Relaxed structures: Pca21 Bi2MoO6(100) on P63mc GaN(11-20)

1 cell of Bi2MoO6(100) on 3 of GaN(11-20), with [001] along [1-100]; the film is strained by +0.7% and −3.9% in the plane and +2.0% along its normal. The learned potential PET-MAD placed the film on the substrate, for up to three pairs of terminations. DFT then relaxed up to 6 Å on each side of the interface, with the rest of the substrate held and the rest of the film rigid, and the same atoms of each slab alone.

The interface (28 Bi, 72 Ga, 14 Mo, 72 N and 84 O atoms), relaxed in r2SCAN+rVV10:
270
Lattice="0 5.512 0 -15.5482 0 0 0 0 51.2" pbc="T T F"
N -12.298 0.934 6.67
N -7.115 0.934 6.67
N -1.933 0.934 6.67
N -14.89 4.575 6.671
N -9.708 4.575 6.671
N -4.525 4.575 6.671
Ga -10.491 0.725 6.899
Ga -5.309 0.725 6.899
Ga -0.126 0.725 6.899
Ga -13.083 4.783 6.897
Ga -7.901 4.783 6.897
Ga -2.718 4.783 6.897
Ga -12.957 1.857 8.219
Ga -7.774 1.857 8.219
Ga -2.591 1.857 8.219
Ga -10.367 3.653 8.218
Ga -5.184 3.653 8.218
Ga -0.002 3.653 8.218
N -14.906 1.835 8.257
N -9.723 1.835 8.257
N -4.54 1.835 8.257
N -12.315 3.675 8.257
N -7.133 3.675 8.257
N -1.95 3.675 8.257
N -12.325 0.927 9.847
N -7.143 0.927 9.847
N -1.96 0.927 9.847
N -14.917 4.583 9.846
N -9.734 4.583 9.846
N -4.551 4.583 9.846
Ga -10.371 0.911 9.874
Ga -5.188 0.911 9.874
Ga -0.005 0.911 9.874
Ga -12.962 4.6 9.874
Ga -7.779 4.6 9.874
Ga -2.597 4.6 9.874
N -14.909 1.837 11.441
Ga -12.957 1.837 11.441
N -9.727 1.837 11.441
Ga -7.774 1.837 11.441
N -4.544 1.837 11.441
Ga -2.592 1.837 11.441
N -12.318 3.675 11.441
Ga -10.366 3.675 11.441
N -7.135 3.675 11.441
Ga -5.183 3.675 11.441
N -1.953 3.675 11.441
Ga 0 3.675 11.441
N -12.318 0.919 13.032
Ga -10.366 0.919 13.032
N -7.135 0.919 13.032
Ga -5.183 0.919 13.032
N -1.953 0.919 13.032
Ga 0 0.919 13.032
N -14.909 4.593 13.032
Ga -12.957 4.593 13.032
N -9.727 4.593 13.032
Ga -7.774 4.593 13.032
N -4.544 4.593 13.032
Ga -2.592 4.593 13.032
N -14.909 1.837 14.624
Ga -12.957 1.837 14.624
N -9.727 1.837 14.624
Ga -7.774 1.837 14.624
N -4.544 1.837 14.624
Ga -2.592 1.837 14.624
N -12.318 3.675 14.624
Ga -10.366 3.675 14.624
N -7.135 3.675 14.624
Ga -5.183 3.675 14.624
N -1.953 3.675 14.624
Ga 0 3.675 14.624
N -12.318 0.919 16.215
Ga -10.366 0.919 16.215
N -7.135 0.919 16.215
Ga -5.183 0.919 16.215
N -1.953 0.919 16.215
Ga 0 0.919 16.215
N -14.909 4.593 16.215
Ga -12.957 4.593 16.215
N -9.727 4.593 16.215
Ga -7.774 4.593 16.215
N -4.544 4.593 16.215
Ga -2.592 4.593 16.215
N -14.909 1.837 17.806
Ga -12.957 1.837 17.806
N -9.727 1.837 17.806
Ga -7.774 1.837 17.806
N -4.544 1.837 17.806
Ga -2.592 1.837 17.806
N -12.318 3.675 17.806
Ga -10.366 3.675 17.806
N -7.135 3.675 17.806
Ga -5.183 3.675 17.806
N -1.953 3.675 17.806
Ga 0 3.675 17.806
Ga -15.541 0.927 19.404
N -12.317 0.915 19.39
Ga -10.366 0.911 19.396
N -7.137 0.902 19.382
Ga -5.188 0.915 19.386
N -1.946 0.926 19.394
N -14.91 4.604 19.382
Ga -12.959 4.593 19.393
N -9.722 4.587 19.392
Ga -7.771 4.578 19.408
N -4.542 4.595 19.388
Ga -2.592 4.603 19.396
Ga -12.95 1.843 20.97
N -9.738 1.818 20.998
Ga -7.787 1.801 20.97
N -4.542 1.833 20.965
N -14.903 1.86 20.995
Ga -2.594 1.864 20.957
N -7.133 3.635 20.997
N -12.317 3.677 20.975
Ga -10.368 3.659 20.964
Ga -5.183 3.664 20.964
N -1.962 3.703 21.003
Ga -0.007 3.695 20.967
N -7.157 0.841 22.522
N -14.916 4.634 22.521
N -4.541 4.617 22.544
N -12.31 0.895 22.556
Ga -10.356 0.887 22.609
Ga -5.217 0.916 22.561
Ga -15.514 0.957 22.618
N -1.913 0.957 22.557
Ga -7.759 4.518 22.629
Ga -12.972 4.591 22.586
N -9.703 4.564 22.556
Ga -2.594 4.66 22.602
Ga -2.643 1.984 23.963
Ga -10.421 3.571 24.026
Ga -5.193 3.625 24.044
Ga -7.782 1.704 24.132
Ga -12.972 1.885 24.051
N -4.526 1.857 24.066
Ga -15.546 3.732 24.108
N -12.298 3.653 24.106
N -9.731 1.787 24.229
N -14.887 1.916 24.218
N -7.096 3.515 24.208
N -1.94 3.791 24.196
O -6.935 0.598 25.399
O -14.622 4.777 25.364
O -9.891 4.802 25.453
O -4.301 4.4 25.626
O -12.137 1.331 25.705
O -2.291 1.877 25.833
Mo -10.397 0.871 26.215
Mo -2.678 3.692 26.325
Bi -15.504 1.07 26.4
Bi -5.115 1.142 26.387
Bi -7.656 4.16 26.435
Bi -12.962 4.068 26.5
O -8.962 1.697 26.784
O -1.147 4.359 26.821
O -14.278 2.687 27.593
O -10.93 0.059 27.734
O -3.166 0.071 27.738
O -6.363 2.661 27.687
O -3.27 2.911 27.824
O -14.179 5.422 27.905
O -6.339 5.387 27.87
O -10.915 2.792 28.064
O -1.072 1.717 28.742
O -8.753 4.413 28.743
Bi -7.695 1.137 29.089
Mo -2.73 1.065 29.14
Bi -15.507 3.864 29.098
Bi -5.3 3.858 29.301
Mo -10.449 3.971 29.267
Bi -13.027 1.104 29.355
O -4.423 1.535 29.643
O -12.193 4.503 29.693
O -2.324 5.317 30.31
O -10.081 0.325 30.426
O -14.38 2.712 30.533
O -6.656 2.659 30.581
O -6.642 5.436 30.58
O -14.403 5.477 30.644
O -10.14 3.076 30.792
O -2.406 2.567 30.936
O -4.394 4.35 31.629
O -12.174 1.685 31.668
Mo -10.437 1.15 31.949
Bi -5.328 1.127 31.882
Bi -13.103 3.929 31.897
Mo -2.664 3.912 32.05
Bi -15.546 1.151 32.093
Bi -7.769 3.863 32.113
O -0.924 4.457 32.29
O -8.721 1.619 32.393
O -10.763 5.347 33.086
O -2.948 0.354 33.178
O -6.489 5.434 33.347
O -14.276 2.735 33.356
O -6.487 2.678 33.442
O -14.274 5.488 33.431
O -2.941 3.112 33.612
O -10.762 2.589 33.704
O -8.718 4.372 34.395
O -0.927 1.698 34.501
Bi -7.771 1.103 34.677
Mo -2.667 1.156 34.739
Bi 0.001 3.907 34.697
Mo -10.436 3.905 34.838
Bi -13.102 1.171 34.891
Bi -5.321 3.877 34.911
O -12.173 4.442 35.119
O -4.397 1.598 35.16
O -2.411 5.322 35.852
O -10.139 0.318 35.997
O -6.614 5.422 36.15
O -14.382 2.724 36.155
O -6.615 2.665 36.225
O -14.383 5.482 36.22
O -10.14 3.076 36.378
O -2.406 2.567 36.521
O -4.394 4.35 37.214
O -12.174 1.685 37.253
Mo -10.437 1.15 37.535
Bi -5.328 1.127 37.468
Bi -13.103 3.929 37.482
Mo -2.664 3.912 37.635
Bi -15.546 1.151 37.678
Bi -7.769 3.863 37.698
O -0.924 4.457 37.876
O -8.721 1.619 37.978
O -10.763 5.347 38.672
O -2.948 0.354 38.764
O -14.276 2.735 38.942
O -6.489 5.434 38.933
O -14.265 5.496 39.017
O -6.475 2.651 39.055
O -10.795 2.627 39.188
O -2.973 3.097 39.189
O -0.868 1.678 39.927
O -8.72 4.317 40.015
Bi -7.796 1.073 40.216
Mo -2.6 1.159 40.321
Bi -0.045 3.824 40.331
Bi -13.197 1.196 40.448
Mo -10.49 3.917 40.357
Bi -5.303 3.701 40.586
O -12.194 4.537 40.67
O -4.269 1.637 40.968
O -2.256 5.314 41.342
O -10.008 0.289 41.679
O -6.64 5.363 41.682
O -14.321 2.728 41.777
O -10.359 2.987 41.841
O -14.42 5.477 41.865
O -6.669 2.607 41.98
O -1.956 2.68 41.972
Bi -12.894 3.888 42.924
O -4.261 4.401 42.871
Bi -8.056 3.959 43.015
Bi -5.527 0.724 43.285
Mo -10.434 1.021 43.285
O -12.169 1.591 43.348
Mo -2.608 3.727 43.255
Bi -15.209 0.667 43.717
O -9.08 1.967 43.943
O -1.438 4.944 43.875
O -6.749 4.922 44.347
O -10.461 5.106 44.257
O -14.22 4.545 44.443
O -2.886 2.646 44.54

The strained slab of Pca21 Bi2MoO6(100) alone (28 Bi, 14 Mo and 84 O atoms), relaxed in r2SCAN+rVV10:
126
Lattice="0 5.512 0 -15.5482 0 0 0 0 33.6" pbc="T T F"
O -10.298 5.192 7.013
O -6.242 4.485 7.275
O -3.556 4.639 7.274
O -13.77 0.031 7.364
O -2.171 2.215 7.371
O -11.18 2.262 7.461
Bi -5.138 0.514 8.045
Mo -10.351 0.926 8.185
Mo -2.529 3.61 8.302
Bi -15.312 0.922 8.45
Bi -12.798 4.094 8.514
O -8.624 1.272 8.588
Bi -7.753 3.895 8.603
O -0.924 4.36 8.708
O -11.307 5.487 9.522
O -3.357 0.133 9.646
O -14.212 2.549 9.742
O -6.5 2.665 9.846
O -3.33 2.941 9.761
O -6.412 5.38 9.766
O -14.221 5.286 9.967
O -10.67 2.583 10.137
O -1.138 1.655 10.634
O -8.832 4.499 10.684
Bi -7.703 1.134 11.056
Mo -2.808 1.059 11.066
Bi -15.522 3.758 11.084
Bi -5.304 3.82 11.334
Mo -10.468 3.886 11.279
Bi -13.048 1.086 11.383
O -12.223 4.311 11.604
O -4.439 1.596 11.661
O -2.4 5.285 12.202
O -10.178 0.278 12.427
O -14.384 2.641 12.572
O -6.641 2.635 12.649
O -6.63 5.412 12.557
O -14.398 5.417 12.671
O -10.142 3.04 12.806
O -2.408 2.531 12.949
O -4.396 4.314 13.642
O -12.175 1.649 13.681
Bi -5.33 1.091 13.896
Bi -13.105 3.893 13.91
Mo -10.439 1.114 13.962
Bi 0 1.115 14.105
Bi -7.771 3.827 14.126
Mo -2.666 3.876 14.063
O -0.926 4.421 14.303
O -8.723 1.583 14.406
O -10.765 5.311 15.099
O -2.95 0.318 15.191
O -14.278 2.699 15.369
O -6.491 5.398 15.36
O -14.276 5.452 15.444
O -6.489 2.642 15.455
O -2.943 3.076 15.625
O -10.764 2.553 15.717
O -8.72 4.336 16.409
O -0.929 1.662 16.514
Bi -7.773 1.068 16.69
Bi -0.001 3.871 16.71
Mo -2.669 1.121 16.752
Bi -13.104 1.135 16.904
Bi -5.323 3.841 16.924
Mo -10.438 3.87 16.851
O -12.175 4.406 17.132
O -4.399 1.562 17.173
O -2.413 5.286 17.864
O -10.141 0.282 18.01
O -6.617 2.63 18.238
O -14.384 2.688 18.168
O -14.385 5.446 18.233
O -6.616 5.386 18.163
O -10.142 3.04 18.391
O -2.408 2.531 18.534
O -4.396 4.314 19.227
O -12.175 1.649 19.266
Mo -10.439 1.114 19.548
Bi -5.33 1.091 19.481
Bi -13.105 3.893 19.495
Mo -2.666 3.876 19.648
Bi 0 1.115 19.691
Bi -7.771 3.827 19.711
O -0.926 4.421 19.889
O -8.723 1.583 19.991
O -10.765 5.311 20.685
O -2.95 0.318 20.777
O -6.491 5.398 20.946
O -14.278 2.699 20.955
O -14.267 5.46 21.03
O -6.477 2.615 21.068
O -10.797 2.591 21.201
O -2.975 3.061 21.202
O -0.87 1.642 21.939
O -8.721 4.281 22.028
Bi -7.798 1.037 22.229
Mo -2.602 1.123 22.334
Bi -0.047 3.788 22.344
Mo -10.492 3.881 22.37
Bi -13.199 1.16 22.461
Bi -5.305 3.665 22.599
O -12.196 4.501 22.683
O -4.271 1.601 22.981
O -2.258 5.278 23.355
O -10.01 0.253 23.692
O -6.642 5.327 23.695
O -14.323 2.692 23.79
O -10.361 2.951 23.854
O -14.422 5.441 23.878
O -6.671 2.571 23.993
O -1.958 2.644 23.985
Bi -12.896 3.852 24.937
O -4.263 4.365 24.884
Bi -8.057 3.923 25.028
Bi -5.529 0.688 25.298
Mo -10.435 0.985 25.298
Mo -2.61 3.691 25.268
O -12.17 1.555 25.361
Bi -15.211 0.631 25.73
O -1.439 4.909 25.888
O -9.082 1.931 25.956
O -10.463 5.07 26.27
O -6.751 4.886 26.36
O -14.222 4.51 26.456
O -2.888 2.61 26.553

The interface (28 Bi, 72 Ga, 14 Mo, 72 N and 84 O atoms), relaxed in r2SCAN+rVV10:
270
Lattice="0 5.512 0 -15.5482 0 0 0 0 51.2" pbc="T T F"
N -12.298 0.934 6.672
N -7.115 0.934 6.672
N -1.933 0.934 6.672
N -14.89 4.575 6.673
N -9.708 4.575 6.673
N -4.525 4.575 6.673
Ga -10.491 0.725 6.901
Ga -5.309 0.725 6.901
Ga -0.126 0.725 6.901
Ga -13.083 4.783 6.899
Ga -7.901 4.783 6.899
Ga -2.718 4.783 6.899
Ga -12.957 1.857 8.221
Ga -7.774 1.857 8.221
Ga -2.591 1.857 8.221
Ga -10.367 3.653 8.22
Ga -5.184 3.653 8.22
Ga -0.002 3.653 8.22
N -14.906 1.835 8.26
N -9.723 1.835 8.26
N -4.54 1.835 8.26
N -12.315 3.675 8.259
N -7.133 3.675 8.259
N -1.95 3.675 8.259
N -12.325 0.927 9.849
N -7.143 0.927 9.849
N -1.96 0.927 9.849
N -14.917 4.583 9.849
N -9.734 4.583 9.849
N -4.551 4.583 9.849
Ga -10.371 0.911 9.877
Ga -5.188 0.911 9.877
Ga -0.005 0.911 9.877
Ga -12.962 4.6 9.877
Ga -7.779 4.6 9.877
Ga -2.597 4.6 9.877
N -14.909 1.837 11.444
Ga -12.957 1.837 11.444
N -9.727 1.837 11.444
Ga -7.774 1.837 11.444
N -4.544 1.837 11.444
Ga -2.592 1.837 11.444
N -12.318 3.675 11.444
Ga -10.366 3.675 11.444
N -7.135 3.675 11.444
Ga -5.183 3.675 11.444
N -1.953 3.675 11.444
Ga 0 3.675 11.444
N -12.318 0.919 13.035
Ga -10.366 0.919 13.035
N -7.135 0.919 13.035
Ga -5.183 0.919 13.035
N -1.953 0.919 13.035
Ga 0 0.919 13.035
N -14.909 4.593 13.035
Ga -12.957 4.593 13.035
N -9.727 4.593 13.035
Ga -7.774 4.593 13.035
N -4.544 4.593 13.035
Ga -2.592 4.593 13.035
N -14.909 1.837 14.626
Ga -12.957 1.837 14.626
N -9.727 1.837 14.626
Ga -7.774 1.837 14.626
N -4.544 1.837 14.626
Ga -2.592 1.837 14.626
N -12.318 3.675 14.626
Ga -10.366 3.675 14.626
N -7.135 3.675 14.626
Ga -5.183 3.675 14.626
N -1.953 3.675 14.626
Ga 0 3.675 14.626
N -12.318 0.919 16.217
Ga -10.366 0.919 16.217
N -7.135 0.919 16.217
Ga -5.183 0.919 16.217
N -1.953 0.919 16.217
Ga 0 0.919 16.217
N -14.909 4.593 16.217
Ga -12.957 4.593 16.217
N -9.727 4.593 16.217
Ga -7.774 4.593 16.217
N -4.544 4.593 16.217
Ga -2.592 4.593 16.217
N -14.909 1.837 17.808
Ga -12.957 1.837 17.808
N -9.727 1.837 17.808
Ga -7.774 1.837 17.808
N -4.544 1.837 17.808
Ga -2.592 1.837 17.808
N -12.318 3.675 17.808
Ga -10.366 3.675 17.808
N -7.135 3.675 17.808
Ga -5.183 3.675 17.808
N -1.953 3.675 17.808
Ga 0 3.675 17.808
N -12.311 0.926 19.396
Ga -10.357 0.927 19.407
N -7.136 0.913 19.393
Ga -5.184 0.911 19.398
N -1.954 0.902 19.385
Ga -0.005 0.917 19.391
N -14.91 4.595 19.394
Ga -12.959 4.603 19.397
N -9.727 4.604 19.38
Ga -7.776 4.591 19.394
N -4.537 4.59 19.39
Ga -2.587 4.578 19.412
N -14.907 1.832 20.974
Ga -7.764 1.84 20.978
N -4.556 1.821 20.997
Ga -2.607 1.802 20.971
Ga -12.959 1.865 20.957
N -9.719 1.86 20.998
N -1.948 3.635 21.007
Ga -15.546 3.665 20.975
N -12.329 3.704 21.004
Ga -10.374 3.694 20.962
N -7.132 3.673 20.973
Ga -5.185 3.661 20.959
N -1.978 0.844 22.523
N -9.73 4.634 22.507
N -4.518 4.57 22.544
N -7.123 0.887 22.563
Ga -5.17 0.891 22.61
Ga -0.041 0.916 22.57
N -12.278 0.961 22.558
Ga -10.328 0.956 22.619
Ga -2.578 4.518 22.635
N -14.908 4.616 22.56
Ga -7.788 4.583 22.584
Ga -12.957 4.663 22.605
Ga -13.022 1.999 23.949
Ga -5.25 3.583 24.011
Ga -2.591 1.698 24.143
N -14.906 1.863 24.077
Ga -7.771 1.862 24.076
N -7.123 3.638 24.099
Ga -0.006 3.639 24.076
Ga -10.347 3.732 24.095
N -4.537 1.81 24.22
N -9.695 1.913 24.226
N -1.919 3.515 24.238
N -12.281 3.789 24.185
O -1.679 0.528 25.327
O -9.406 4.817 25.308
O -4.755 4.854 25.382
O -14.6 4.375 25.629
O -6.924 1.339 25.734
O -12.711 1.882 25.814
Mo -5.148 0.914 26.213
Mo -12.976 3.695 26.328
Bi -10.347 1.047 26.353
Bi -15.467 1.133 26.374
Bi -2.501 4.191 26.39
Bi -7.789 4.066 26.497
O -3.62 1.634 26.702
O -11.397 4.295 26.769
O -1.036 2.829 27.388
O -9.1 2.649 27.588
O -5.548 0.035 27.734
O -13.361 0.068 27.662
O -9.048 5.477 27.802
O -5.54 2.744 27.881
O -13.452 2.933 27.887
O -1.262 5.41 27.908
Mo -13.22 1.051 29.131
O -11.456 1.625 29.129
Bi -0.068 3.792 29.115
Bi -7.835 1.039 29.193
Bi -2.583 1.02 29.247
Bi -10.307 3.786 29.171
Mo -5.435 3.901 29.199
O -7.222 4.333 29.178
O -3.641 4.402 29.235
O -14.974 1.522 29.262
O -13.222 5.276 30.341
O -5.541 0.241 30.391
O -1.395 2.705 30.459
O -9.117 2.592 30.555
O -9.096 5.423 30.558
O -5.547 3.009 30.748
O -1.383 5.411 30.651
O -13.281 2.5 30.891
O -3.513 1.618 31.623
O -11.293 4.283 31.584
Bi -10.359 1.059 31.838
Mo -5.25 1.083 31.905
Bi -2.584 3.861 31.852
Bi -0.141 1.084 32.048
Mo -13.023 3.845 32.005
Bi -7.918 3.796 32.068
O -14.763 4.39 32.246
O -6.966 1.552 32.348
O -4.924 5.279 33.042
O -12.739 0.287 33.134
O -1.411 2.667 33.312
O -9.198 5.367 33.303
O -9.2 2.611 33.397
O -1.413 5.42 33.387
O -12.746 3.045 33.567
O -4.925 2.522 33.659
O -6.969 4.305 34.351
O -14.76 1.631 34.457
Bi -7.916 1.036 34.632
Mo -13.02 1.089 34.694
Bi -0.14 3.84 34.653
Bi -2.585 1.103 34.846
Mo -5.251 3.838 34.794
Bi -10.366 3.81 34.866
O -11.29 1.531 35.115
O -3.514 4.375 35.075
O -13.275 5.255 35.807
O -5.548 0.251 35.952
O -1.305 2.657 36.111
O -9.073 5.355 36.105
O -9.072 2.598 36.181
O -1.304 5.415 36.175
O -5.547 3.009 36.334
O -13.281 2.5 36.477
O -3.513 1.618 37.209
O -11.293 4.283 37.17
Bi -10.359 1.059 37.424
Bi -2.584 3.861 37.438
Mo -5.25 1.083 37.49
Bi -0.141 1.084 37.634
Mo -13.023 3.845 37.591
Bi -7.918 3.796 37.654
O -14.763 4.39 37.831
O -6.966 1.552 37.934
O -4.924 5.279 38.627
O -12.739 0.287 38.72
O -1.411 2.667 38.897
O -9.198 5.367 38.888
O -9.219 2.622 38.986
O -1.423 5.405 38.978
O -12.762 3.042 39.148
O -4.91 2.546 39.252
O -14.817 1.532 39.896
O -7.004 4.281 39.874
Bi -7.878 1.001 40.212
Bi -0.042 3.738 40.236
Mo -13.053 1.106 40.271
Bi -2.477 1.117 40.428
Mo -5.308 3.833 40.398
Bi -10.301 3.841 40.466
O -11.351 1.667 40.803
O -3.605 4.444 40.806
O -13.211 5.253 41.328
O -5.809 0.21 41.605
O -1.287 2.637 41.699
O -8.982 2.577 41.776
O -9.065 5.366 41.751
O -1.212 5.365 41.806
O -13.722 2.559 41.889
O -5.702 2.919 41.852
Bi -10.355 1.156 42.915
O -11.313 3.849 42.95
Bi -2.606 3.873 42.911
O -3.493 1.352 43.009
Mo -5.189 0.797 43.183
Mo -13.041 3.508 43.248
Bi -7.789 3.325 43.493
Bi -0.222 0.65 43.588
O -14.052 4.91 43.801
O -6.32 1.825 44.125
O -5.068 4.856 44.099
O -9.043 1.953 44.358
O -1.284 4.616 44.403
O -13.055 2.38 44.53

The strained slab of Pca21 Bi2MoO6(100) alone (28 Bi, 14 Mo and 84 O atoms), relaxed in r2SCAN+rVV10:
126
Lattice="0 5.512 0 -15.5482 0 0 0 0 33.6" pbc="T T F"
O -5.292 4.994 7.093
O -9.392 4.391 7.191
O -12.085 4.526 7.167
O -1.643 4.859 7.196
O -13.57 2.159 7.308
O -4.036 1.92 7.527
Bi -10.489 0.43 7.948
Bi -0.394 0.655 8.22
Mo -5.244 0.808 8.185
Mo -13.118 3.54 8.219
O -6.959 1.329 8.368
Bi -7.888 3.802 8.54
Bi -2.905 3.837 8.517
O -14.675 4.377 8.69
O -12.265 0.054 9.544
O -1.499 2.513 9.625
O -12.269 2.856 9.636
O -9.171 2.579 9.748
O -9.248 5.322 9.672
O -4.59 5.445 9.662
O -1.464 5.272 9.869
O -5.04 2.587 10.018
O -14.496 1.624 10.482
O -6.93 4.394 10.682
Mo -12.859 0.984 10.949
Bi -7.972 1.055 10.999
Bi -0.174 3.685 10.986
Bi -10.366 3.738 11.233
Mo -5.237 3.853 11.205
Bi -2.632 1.002 11.307
O -3.456 4.24 11.546
O -11.245 1.534 11.582
O -13.295 5.215 12.081
O -5.523 0.207 12.354
O -1.289 2.557 12.486
O -9.049 5.354 12.477
O -9.032 2.561 12.56
O -1.277 5.34 12.587
O -5.537 2.972 12.723
O -13.271 2.463 12.867
O -3.504 1.581 13.599
O -11.283 4.246 13.56
Bi -10.349 1.022 13.813
Bi -2.575 3.824 13.828
Mo -5.241 1.046 13.88
Bi -0.131 1.047 14.024
Mo -13.013 3.808 13.981
Bi -7.908 3.759 14.043
O -14.753 4.353 14.221
O -6.956 1.515 14.324
O -4.915 5.242 15.017
O -12.73 0.25 15.11
O -1.401 2.63 15.287
O -9.188 5.33 15.278
O -9.191 2.574 15.373
O -1.403 5.383 15.362
O -12.736 3.008 15.543
O -4.916 2.485 15.635
O -6.959 4.268 16.326
O -14.751 1.594 16.432
Bi -7.906 0.999 16.608
Bi -0.13 3.803 16.628
Mo -13.01 1.052 16.67
Bi -2.576 1.066 16.822
Bi -10.356 3.773 16.841
Mo -5.241 3.801 16.769
O -11.28 1.494 17.091
O -3.504 4.338 17.05
O -13.266 5.218 17.782
O -5.538 0.214 17.928
O -1.295 2.62 18.087
O -9.064 5.318 18.081
O -9.062 2.561 18.156
O -1.294 5.378 18.151
O -5.537 2.972 18.309
O -13.271 2.463 18.452
O -11.283 4.246 19.145
O -3.504 1.581 19.184
Bi -10.349 1.022 19.399
Bi -2.575 3.824 19.413
Mo -5.241 1.046 19.466
Bi -0.131 1.047 19.609
Mo -13.013 3.808 19.566
Bi -7.908 3.759 19.629
O -14.753 4.353 19.807
O -6.956 1.515 19.909
O -4.915 5.242 20.603
O -12.73 0.25 20.695
O -1.401 2.63 20.873
O -9.188 5.33 20.864
O -9.21 2.585 20.962
O -1.413 5.368 20.953
O -12.752 3.005 21.123
O -4.9 2.509 21.228
O -6.994 4.244 21.849
O -14.807 1.495 21.872
Bi -7.868 0.964 22.188
Mo -13.044 1.069 22.246
Bi -0.032 3.701 22.212
Bi -2.467 1.08 22.403
Bi -10.291 3.804 22.441
Mo -5.299 3.796 22.373
O -11.341 1.63 22.778
O -3.595 4.407 22.781
O -13.201 5.215 23.303
O -5.799 0.173 23.58
O -1.277 2.6 23.674
O -9.055 5.329 23.727
O -8.972 2.54 23.752
O -5.693 2.882 23.828
O -1.202 5.329 23.781
O -13.713 2.522 23.865
Bi -10.346 1.119 24.89
O -11.304 3.812 24.925
Bi -2.596 3.836 24.886
O -3.483 1.315 24.984
Mo -5.179 0.76 25.158
Mo -13.032 3.471 25.224
Bi -7.779 3.288 25.468
Bi -0.212 0.613 25.563
O -14.043 4.873 25.777
O -6.31 1.788 26.101
O -5.058 4.819 26.074
O -9.034 1.916 26.334
O -1.274 4.579 26.379
O -13.046 2.342 26.505
